Relaxed structures from a DFT study of the gas-phase oxidative addition Co(CO)3 + H2 → CoH2(CO)3

They can include metastable forms and fragments. Learned potentials proposed many of the starting structures.

A free molecule (3 C, 1 Co, 2 H and 3 O atoms, doublet), relaxed in ωB97X-D3(BJ):
9
pbc="F F F"
Co -0.053 0.339 -0.051
C 1.66 0.945 0.077
O 2.734 1.301 0.161
C 0.235 -1.494 0.223
O 0.409 -2.601 0.389
C -1.863 0.338 -0.268
O -2.989 0.317 -0.401
H 0.113 0.233 -1.556
H -0.247 0.622 1.427

An intermediate (3 C, 1 Co, 2 H and 3 O atoms, doublet), relaxed in ωB97X-D3(BJ):
9
pbc="F F F"
Co -0.061 0.356 0.002
C -1.629 -0.112 0.814
O -2.59 -0.452 1.325
C 1.432 0.415 1.051
O 2.364 0.401 1.709
C 0.28 -1.205 -0.949
O 0.49 -2.163 -1.526
H 0.277 1.453 -1.181
H -0.564 1.308 -1.246
